Relaxed structures from a DFT study of one added water molecule (whole or as two hydroxyls) in amorphous In-Ga-Zn oxide (In:Ga:Zn = 5:1:6)

They can include metastable forms and reference structures, such as a clean host or a free molecule. Learned potentials proposed many of the starting structures, and made any amorphous part.

A periodic cell (Ga6H2In30O91Zn36), relaxed in r2SCAN:
165
Lattice="12.6607 0 0 0 12.6607 0 0 0 12.6607" pbc="T T T"
Zn 0.347 7.142 0.009
O 7.722 0.274 0.14
O 10.136 3.93 0.14
O 2.225 11.964 0.245
Zn 2.357 2.409 0.286
O 5.663 7.009 0.297
In 3.793 5.965 0.483
O 11.197 7.955 0.49
O 7.01 3.56 0.637
In 2.616 9.86 0.566
Zn 5.617 2.293 0.735
O 6.876 9.482 0.795
In 6.22 11.463 0.796
O 2.389 4.372 0.859
In 6.853 5.565 1.223
In 11.711 0.141 1.36
O 3.255 7.827 1.352
O 8.6 6.902 1.514
O 11.736 10.574 1.543
O 11.973 2.331 1.622
Zn 5.117 8.53 1.603
O 4.443 10.436 1.57
Zn 9.7 10.632 1.641
Ga 10.363 3.287 1.881
O 0.593 6.678 1.904
Zn 8.193 0.804 1.953
Zn 0.867 4.83 2.007
O 2.432 1.827 2.13
O 4.829 5.087 2.178
Zn 2.398 12.506 2.15
Zn 7.681 8.451 2.308
O 9.904 12.502 2.337
Zn 11.616 7.613 2.502
O 8.903 2.446 2.579
O 1.99 9.964 2.552
O 5.508 2.419 2.665
O 6.534 12.478 2.653
O 0.483 12.544 2.843
In 3.533 3.538 2.909
O 10.843 4.631 3.038
Zn 9.414 5.909 3.072
In 2.106 7.805 3.138
O 8.629 9.928 3.132
Zn 7.293 3.254 3.24
O 7.551 5.192 3.248
O 5.981 7.758 3.188
In 0.554 1.974 3.421
In 0.176 10.437 3.389
Zn 4.022 10.394 3.532
O 1.447 3.894 3.623
Zn 4.852 6.254 3.786
O 3.46 12.261 3.829
In 5.107 0.866 4.013
O 2.918 5.981 3.96
O 0.196 8.329 3.965
Zn 7.398 11.267 4.016
O 10.373 7.363 4.053
In 10.345 0.093 4.442
O 11.322 1.939 4.502
O 3.61 8.709 4.505
O 11.069 10.732 4.525
O 5.763 10.543 4.745
O 8.343 0.144 4.785
O 3.999 2.655 4.86
Zn 10.886 3.834 4.884
Zn 7.569 6.18 4.978
Zn 5.795 8.613 4.982
In 9.517 9.174 4.997
Ga 1.688 5.206 5.112
O 7.246 2.881 5.242
O 1.102 1.17 5.27
O 7.741 8.029 5.372
O 1.241 10.622 5.425
Zn 2.312 12.291 5.443
H 8.428 4.054 5.521
O 12.464 5.001 5.493
O 9.021 4.858 5.565
O 5.676 5.61 5.595
In 11.991 7.079 5.606
Zn 5.485 3.631 5.652
Ga 7.604 1.254 6.027
O 5.853 0.497 6.052
O 1.443 7.019 6.143
Zn 2.352 2.284 6.227
In 2.47 9.025 6.206
Zn 12.138 1.432 6.471
O 11.166 8.793 6.539
O 8.587 10.448 6.491
In 12.098 10.699 6.474
Zn 5.437 11.23 6.537
O 2.207 4.188 6.583
O 10.99 12.48 6.595
O 3.083 0.637 7.007
O 10.87 3.135 6.968
O 5.452 8.183 7.005
O 3.647 10.608 7.101
Ga 5.403 6.382 7.281
Zn 7.415 9.05 7.263
Zn 9.702 4.95 7.401
Zn 4.835 1.317 7.591
O 5.365 3.213 7.61
In 0.02 4.124 7.584
O 8.404 1.101 7.673
O 11.21 6.1 7.667
O 0.703 2.158 7.861
In 9.236 11.826 7.913
Zn 3.523 4.097 8.041
Zn 1.972 6.63 8.038
O 8.562 7.828 8.191
O 3.893 5.988 8.285
O 2.484 8.454 8.264
O 6.181 10.494 8.264
O 0.512 10.996 8.321
In 10.599 8.116 8.516
O 8.62 3.938 8.609
O 6.513 5.638 8.584
In 2.77 11.926 8.592
Ga 6.799 3.786 8.7
In 9.994 2.295 8.781
In 4.484 9.207 8.754
O 1.108 5.248 9.032
O 10.353 10.202 9.074
O 4.674 0.37 9.249
O 10.664 0.231 9.353
O 12.461 7.931 9.502
Ga 11.746 11.424 9.461
Zn 1.489 2.008 9.587
O 3.064 3.181 9.628
O 11.486 3.674 9.71
In 7.824 6.787 9.792
In 11.907 5.839 9.939
In 1.268 9.329 9.898
In 6.228 11.886 9.865
O 3.138 10.349 10.026
O 8.25 11.707 9.954
O 5.608 7.947 10.101
Zn 4.571 6.31 10.215
O 2.014 0.285 10.273
O 6.555 2.984 10.314
O 10.072 6.703 10.271
Zn 9.04 9.996 10.645
Zn 4.679 2.938 10.741
O 9.471 2.105 10.872
In 2.023 4.645 10.982
O 12.559 10.775 10.972
O 2.803 6.76 11.225
O 8.246 8.391 11.198
O 4.258 4.784 11.386
In 9.412 0.112 11.465
O 1.071 2.701 11.497
H 2.301 7.574 11.47
Zn 3.647 12.633 11.478
In 8.216 3.574 11.619
O 7.914 5.65 11.614
O 5.249 11.529 11.634
Zn 0.758 12.428 11.645
In 11.62 2.895 11.706
O 0.182 5.448 11.773
Zn 6.402 8.462 11.841
O 11.641 0.66 12.021
O 1.297 8.767 12.029
O 4.166 1.777 12.281
In 9.518 6.997 12.289
O 9.844 10.807 12.273
Zn 11.681 9.777 12.427

A periodic cell (Ga6H2In30O91Zn36), relaxed in HSE06:
165
Lattice="12.6607 0 0 0 12.6607 0 0 0 12.6607" pbc="T T T"
Zn 0.343 7.162 0.003
O 10.148 3.859 0.135
O 7.742 0.22 0.152
O 2.229 11.962 0.244
Zn 2.353 2.435 0.282
O 5.665 6.973 0.317
In 3.787 5.959 0.491
O 11.185 7.968 0.484
O 6.995 3.59 0.613
In 2.609 9.863 0.576
Zn 5.609 2.317 0.751
O 2.366 4.394 0.812
O 6.849 9.458 0.799
In 6.22 11.439 0.796
In 6.845 5.557 1.257
In 11.711 0.144 1.371
O 3.253 7.82 1.357
O 8.595 6.885 1.504
O 11.744 10.585 1.545
Zn 5.108 8.516 1.612
O 4.435 10.425 1.563
Zn 9.715 10.639 1.648
O 11.97 2.297 1.664
Ga 10.366 3.257 1.884
O 0.593 6.696 1.9
Zn 8.198 0.771 1.96
Zn 0.918 4.862 2.025
O 2.431 1.841 2.127
O 4.79 5.055 2.196
Zn 2.396 12.517 2.15
Zn 7.675 8.438 2.309
O 9.921 12.496 2.356
O 8.884 2.435 2.548
Zn 11.619 7.629 2.494
O 1.978 9.966 2.545
O 6.524 12.455 2.648
O 5.522 2.398 2.679
O 0.489 12.545 2.84
In 3.542 3.496 2.938
O 10.817 4.604 3.04
Zn 9.414 5.902 3.075
In 2.098 7.827 3.135
O 8.636 9.911 3.13
O 5.969 7.741 3.199
Zn 7.31 3.247 3.264
O 7.543 5.191 3.256
In 0.551 1.972 3.427
In 0.178 10.449 3.39
Zn 4.028 10.401 3.532
O 1.464 3.889 3.628
Zn 4.818 6.245 3.791
O 3.471 12.27 3.829
In 5.121 0.851 4.017
O 2.881 6.016 3.965
O 10.379 7.363 4.048
O 0.194 8.344 3.956
Zn 7.405 11.258 4.012
In 10.352 0.08 4.457
O 11.323 1.919 4.518
O 3.593 8.724 4.507
O 11.076 10.729 4.526
O 5.771 10.54 4.748
O 8.353 0.14 4.779
O 4.02 2.643 4.864
Zn 10.89 3.825 4.885
Zn 7.553 6.177 4.993
Zn 5.8 8.614 4.984
In 9.522 9.169 4.997
Ga 1.685 5.216 5.122
O 1.108 1.174 5.262
O 7.254 2.876 5.256
O 7.754 8.03 5.369
O 1.237 10.622 5.429
Zn 2.316 12.295 5.448
H 8.426 4.057 5.525
O 12.465 5.014 5.492
O 9.011 4.859 5.569
O 5.661 5.614 5.604
In 12 7.089 5.588
Zn 5.496 3.628 5.672
O 5.863 0.497 6.044
Ga 7.615 1.244 6.022
O 1.429 7.037 6.144
Zn 2.342 2.287 6.228
In 2.47 9.036 6.205
Zn 12.142 1.426 6.476
O 11.169 8.786 6.527
O 8.609 10.443 6.497
In 12.1 10.685 6.47
Zn 5.437 11.225 6.538
O 2.214 4.194 6.576
O 11.004 12.461 6.596
O 3.08 0.647 7.019
O 10.875 3.136 6.977
O 5.461 8.185 7.003
O 3.642 10.62 7.092
Ga 5.401 6.391 7.29
Zn 7.432 9.041 7.264
Zn 9.708 4.937 7.395
Zn 4.842 1.322 7.583
O 5.359 3.224 7.625
In 0.012 4.13 7.581
O 8.427 1.084 7.655
O 11.211 6.091 7.677
O 0.699 2.179 7.857
In 9.248 11.821 7.913
Zn 1.95 6.648 8.041
Zn 3.507 4.12 8.058
O 8.586 7.83 8.2
O 2.496 8.465 8.248
O 3.893 6.004 8.287
O 6.174 10.484 8.268
O 0.497 10.984 8.313
In 10.622 8.116 8.506
O 8.609 3.923 8.589
O 6.531 5.657 8.576
In 2.804 11.935 8.597
Ga 6.793 3.806 8.709
In 4.481 9.206 8.742
In 9.977 2.292 8.778
O 1.098 5.242 9.023
O 10.351 10.193 9.071
O 4.701 0.35 9.227
O 10.662 0.224 9.348
Ga 11.741 11.414 9.45
O 12.493 7.932 9.458
Zn 1.499 2.02 9.584
O 3.053 3.208 9.646
O 11.456 3.674 9.715
In 7.862 6.779 9.782
In 11.904 5.842 9.925
In 1.273 9.341 9.884
O 8.242 11.703 9.946
In 6.225 11.859 9.867
O 3.139 10.351 9.998
O 5.578 7.963 10.104
Zn 4.54 6.334 10.221
O 2.025 0.291 10.262
O 6.552 3.021 10.323
O 10.104 6.752 10.279
Zn 9.037 9.992 10.636
Zn 4.674 2.975 10.757
O 9.438 2.083 10.857
In 2.003 4.66 10.996
O 12.561 10.776 10.958
O 2.791 6.766 11.243
O 8.232 8.386 11.189
O 4.238 4.806 11.392
In 9.4 0.099 11.459
O 1.048 2.711 11.493
H 2.3 7.584 11.478
Zn 3.65 12.652 11.495
In 8.222 3.574 11.621
O 7.97 5.645 11.578
O 5.26 11.557 11.641
Zn 0.767 12.421 11.63
In 11.604 2.863 11.675
O 0.178 5.484 11.743
Zn 6.395 8.421 11.843
O 11.639 0.652 12.036
O 1.319 8.783 12.016
O 4.163 1.8 12.287
In 9.51 7.023 12.284
O 9.845 10.804 12.262
Zn 11.673 9.797 12.424

A periodic cell (Ga6H2In30O91Zn36), relaxed in r2SCAN:
165
Lattice="12.6607 0 0 0 12.6607 0 0 0 12.6607" pbc="T T T"
Zn 0.449 7.056 0.039
O 7.725 0.274 0.164
Zn 2.505 2.276 0.244
O 10.062 3.866 0.171
O 2.18 11.949 0.265
O 5.708 7.08 0.382
In 3.815 6.081 0.513
O 11.217 7.942 0.495
O 6.925 3.696 0.63
O 2.82 4.231 0.571
Zn 5.58 2.364 0.719
In 2.57 9.849 0.665
In 6.206 11.515 0.815
O 6.896 9.541 0.859
In 11.706 0.113 1.378
O 3.268 7.904 1.426
In 6.803 5.633 1.473
O 11.91 2.312 1.621
O 8.601 6.886 1.581
O 4.427 10.503 1.587
O 11.739 10.543 1.616
Zn 5.146 8.614 1.666
Zn 9.695 10.638 1.654
Ga 10.3 3.245 1.908
Zn 8.174 0.815 1.984
O 0.633 6.669 1.966
O 2.399 1.84 2.134
Zn 2.404 12.52 2.184
O 4.78 5.228 2.284
Zn 7.714 8.473 2.344
Zn 11.644 7.804 2.435
O 9.895 12.519 2.358
O 5.433 2.521 2.639
O 8.836 2.473 2.625
Zn 0.121 4.994 2.637
O 2.025 10.031 2.654
O 6.5 12.55 2.676
In 3.445 3.635 2.826
O 0.474 12.57 2.871
O 10.898 4.646 2.974
In 2.124 7.82 3.206
O 6.002 7.784 3.213
O 8.62 9.974 3.165
Zn 9.431 5.947 3.281
In 0.546 2.004 3.424
Zn 7.254 3.275 3.353
O 7.576 5.193 3.382
In 0.194 10.477 3.461
O 1.412 3.95 3.614
Zn 4.025 10.43 3.587
Zn 4.845 6.331 3.916
O 3.471 12.312 3.868
In 5.082 0.991 4.02
O 10.423 7.501 3.968
O 0.229 8.364 3.993
Zn 7.374 11.321 4.014
O 2.913 6.029 4.089
In 10.344 0.132 4.469
O 11.288 2.005 4.48
O 3.615 8.726 4.575
O 11.066 10.761 4.561
O 5.768 10.54 4.746
O 8.342 0.163 4.814
O 3.906 2.723 4.845
Zn 10.715 3.814 4.99
Zn 5.867 8.623 5.011
In 9.501 9.2 5.015
O 7.02 2.791 5.231
Ga 1.707 5.273 5.234
Zn 7.659 6.071 5.2
O 1.065 1.21 5.303
O 12.469 5.053 5.448
O 7.764 8.006 5.419
Zn 2.292 12.338 5.442
O 9.397 5.205 5.472
O 1.248 10.649 5.49
In 11.944 7.095 5.562
Zn 5.368 3.698 5.694
O 5.678 5.659 5.654
O 5.806 0.475 6.049
Ga 7.56 1.253 6.051
Zn 2.354 2.326 6.217
O 1.377 7.08 6.279
In 2.468 9.018 6.283
Zn 12.144 1.456 6.544
O 8.609 10.468 6.52
In 12.073 10.707 6.495
Zn 5.405 11.241 6.518
O 11.171 8.779 6.562
O 10.992 12.512 6.612
O 2.175 4.208 6.668
O 10.891 3.091 7.029
O 5.472 8.266 7.05
O 3.059 0.667 7.055
O 3.62 10.648 7.154
Zn 9.644 4.965 7.34
Ga 5.354 6.465 7.315
Zn 7.442 9.065 7.276
Zn 4.83 1.335 7.529
In 0.004 4.161 7.597
O 8.359 1.093 7.698
O 5.265 3.274 7.655
O 11.244 6.001 7.809
O 0.735 2.204 7.926
In 9.256 11.845 7.934
Zn 3.421 4.201 8.202
O 8.639 7.9 8.22
O 3.829 6.082 8.285
Zn 1.691 6.784 8.253
O 6.184 10.599 8.252
O 0.509 11.075 8.304
O 2.531 8.518 8.394
O 6.564 5.729 8.514
In 2.549 11.922 8.537
O 8.572 3.943 8.558
In 10.7 8.095 8.553
Ga 6.748 3.873 8.662
In 9.947 2.311 8.832
In 4.503 9.347 8.792
O 1.096 5.17 9.133
O 10.433 10.18 9.1
O 4.87 0.605 9.316
O 10.671 0.243 9.369
O 12.653 7.834 9.418
Ga 11.768 11.448 9.487
Zn 1.522 2.103 9.64
O 11.412 3.613 9.844
In 7.857 6.857 9.772
O 3.155 3.313 9.878
In 6.312 11.931 9.866
In 11.847 5.746 10.008
O 8.314 11.668 9.97
Zn 4.31 6.592 10.135
In 1.335 9.278 10.096
O 3.116 10.495 10.101
O 5.552 8.093 10.152
O 2.075 0.351 10.264
O 6.394 3.189 10.344
O 10.139 6.839 10.344
Zn 4.667 2.194 10.461
Zn 9.121 9.973 10.67
O 9.268 2.057 10.842
H 5.641 4.309 10.882
O 12.624 10.825 10.976
In 1.92 4.595 11.187
O 8.215 8.425 11.23
O 5.273 5.192 11.283
O 2.814 6.485 11.337
In 9.422 0.101 11.496
O 7.927 5.678 11.528
Zn 3.6 12.266 11.47
O 1.066 2.595 11.571
H 6.127 5.607 11.558
O 5.335 11.385 11.587
Zn 0.762 12.534 11.626
In 8.205 3.597 11.677
In 11.651 2.905 11.836
O 0.041 5.35 11.887
Zn 6.377 8.574 11.879
O 11.604 0.664 12.043
O 1.135 8.834 12.197
O 4.264 1.544 12.276
In 9.48 7.048 12.347
O 9.908 10.801 12.301
Zn 11.806 9.763 12.481

A periodic cell (Ga6H2In30O91Zn36), relaxed in HSE06:
165
Lattice="12.6607 0 0 0 12.6607 0 0 0 12.6607" pbc="T T T"
Zn 0.466 7.065 0.024
O 7.768 0.193 0.187
O 10.069 3.751 0.174
Zn 2.503 2.294 0.261
O 2.189 11.948 0.26
O 5.713 7.032 0.387
In 3.804 6.071 0.534
O 11.213 7.95 0.48
O 6.918 3.712 0.625
O 2.803 4.242 0.594
Zn 5.554 2.401 0.74
In 2.576 9.856 0.67
O 6.873 9.509 0.838
In 6.211 11.486 0.811
In 11.711 0.115 1.393
O 3.268 7.902 1.424
In 6.799 5.62 1.499
O 8.597 6.877 1.576
O 4.429 10.488 1.585
O 11.748 10.558 1.609
Zn 9.707 10.651 1.647
O 11.93 2.289 1.654
Zn 5.145 8.595 1.659
Ga 10.314 3.206 1.925
Zn 8.179 0.79 1.991
O 0.634 6.671 1.956
O 2.403 1.844 2.151
Zn 2.404 12.521 2.186
O 4.764 5.211 2.302
Zn 7.705 8.465 2.338
Zn 11.65 7.805 2.409
O 9.916 12.518 2.377
O 8.832 2.457 2.62
Zn 0.141 4.983 2.609
O 2.018 10.038 2.643
O 5.436 2.515 2.659
O 6.485 12.538 2.666
In 3.439 3.624 2.85
O 0.481 12.569 2.872
O 10.909 4.631 2.953
In 2.127 7.834 3.196
O 5.992 7.777 3.22
O 8.622 9.967 3.154
Zn 9.446 5.934 3.282
In 0.552 1.994 3.44
Zn 7.272 3.268 3.377
O 7.581 5.19 3.383
In 0.196 10.489 3.454
O 1.407 3.944 3.624
Zn 4.033 10.432 3.588
Zn 4.826 6.326 3.928
O 3.478 12.315 3.875
In 5.077 0.99 4.022
O 10.432 7.509 3.952
O 0.235 8.382 3.955
Zn 7.37 11.319 3.999
O 2.886 6.052 4.091
In 10.342 0.127 4.484
O 11.289 1.992 4.491
O 3.595 8.734 4.574
O 11.07 10.761 4.556
O 8.345 0.152 4.817
O 3.913 2.729 4.85
O 5.773 10.537 4.751
Zn 10.734 3.817 4.981
Zn 5.889 8.626 5.014
In 9.504 9.204 5.005
Ga 1.7 5.288 5.239
Zn 7.657 6.068 5.201
O 1.067 1.209 5.308
O 7.031 2.792 5.25
O 12.462 5.09 5.449
O 7.787 8.007 5.409
Zn 2.295 12.337 5.45
O 9.398 5.196 5.453
In 11.972 7.134 5.496
O 1.236 10.646 5.486
Zn 5.379 3.699 5.713
O 5.676 5.672 5.672
O 5.801 0.486 6.042
Ga 7.56 1.244 6.048
Zn 2.352 2.331 6.214
O 1.361 7.106 6.269
In 2.464 9.028 6.277
O 11.191 8.768 6.545
O 8.635 10.446 6.539
In 12.068 10.703 6.483
Zn 5.402 11.245 6.517
Zn 12.14 1.454 6.558
O 10.995 12.499 6.608
O 2.162 4.218 6.662
O 10.894 3.096 7.048
O 3.054 0.677 7.076
O 5.504 8.278 7.056
O 3.6 10.665 7.135
Zn 9.667 4.935 7.313
Ga 5.367 6.483 7.338
Zn 7.473 9.032 7.285
Zn 4.833 1.34 7.542
In 0.008 4.174 7.582
O 8.378 1.079 7.68
O 5.262 3.292 7.669
O 0.724 2.228 7.927
O 11.247 5.961 7.865
In 9.256 11.839 7.936
Zn 3.399 4.242 8.213
O 8.69 7.865 8.212
O 3.84 6.104 8.287
Zn 1.601 6.831 8.261
O 6.161 10.618 8.258
O 0.491 11.096 8.281
O 2.53 8.535 8.375
O 8.563 3.946 8.54
O 6.587 5.756 8.53
In 10.745 8.083 8.536
In 2.516 11.922 8.523
Ga 6.742 3.897 8.669
In 9.919 2.308 8.843
In 4.485 9.375 8.775
O 1.078 5.167 9.133
O 10.439 10.158 9.088
O 4.922 0.649 9.335
O 10.66 0.227 9.37
O 0.029 7.844 9.393
Ga 11.756 11.433 9.473
Zn 1.534 2.119 9.634
In 7.996 6.763 9.751
O 3.141 3.338 9.884
O 11.366 3.578 9.892
In 6.306 11.928 9.87
In 11.824 5.693 10.016
O 8.302 11.643 9.958
Zn 4.261 6.621 10.144
In 1.347 9.293 10.095
O 3.096 10.523 10.066
O 2.068 0.361 10.246
O 5.417 8.164 10.192
O 6.393 3.244 10.356
O 10.196 6.881 10.363
Zn 4.676 2.237 10.464
Zn 9.107 9.945 10.651
O 9.167 2.003 10.805
H 5.68 4.355 10.875
O 12.626 10.821 10.953
In 1.908 4.597 11.198
O 8.195 8.381 11.188
O 5.258 5.219 11.265
O 2.79 6.469 11.378
In 9.415 0.073 11.48
O 8.029 5.644 11.514
Zn 3.601 12.312 11.463
O 1.066 2.602 11.581
H 6.046 5.682 11.603
O 5.332 11.438 11.596
Zn 0.77 12.515 11.613
In 8.211 3.572 11.693
In 11.668 2.864 11.847
O 0.037 5.356 11.88
Zn 6.365 8.53 11.852
O 11.602 0.649 12.062
O 1.159 8.853 12.187
O 4.257 1.584 12.275
O 9.911 10.776 12.276
In 9.474 7.075 12.352
Zn 11.803 9.774 12.471
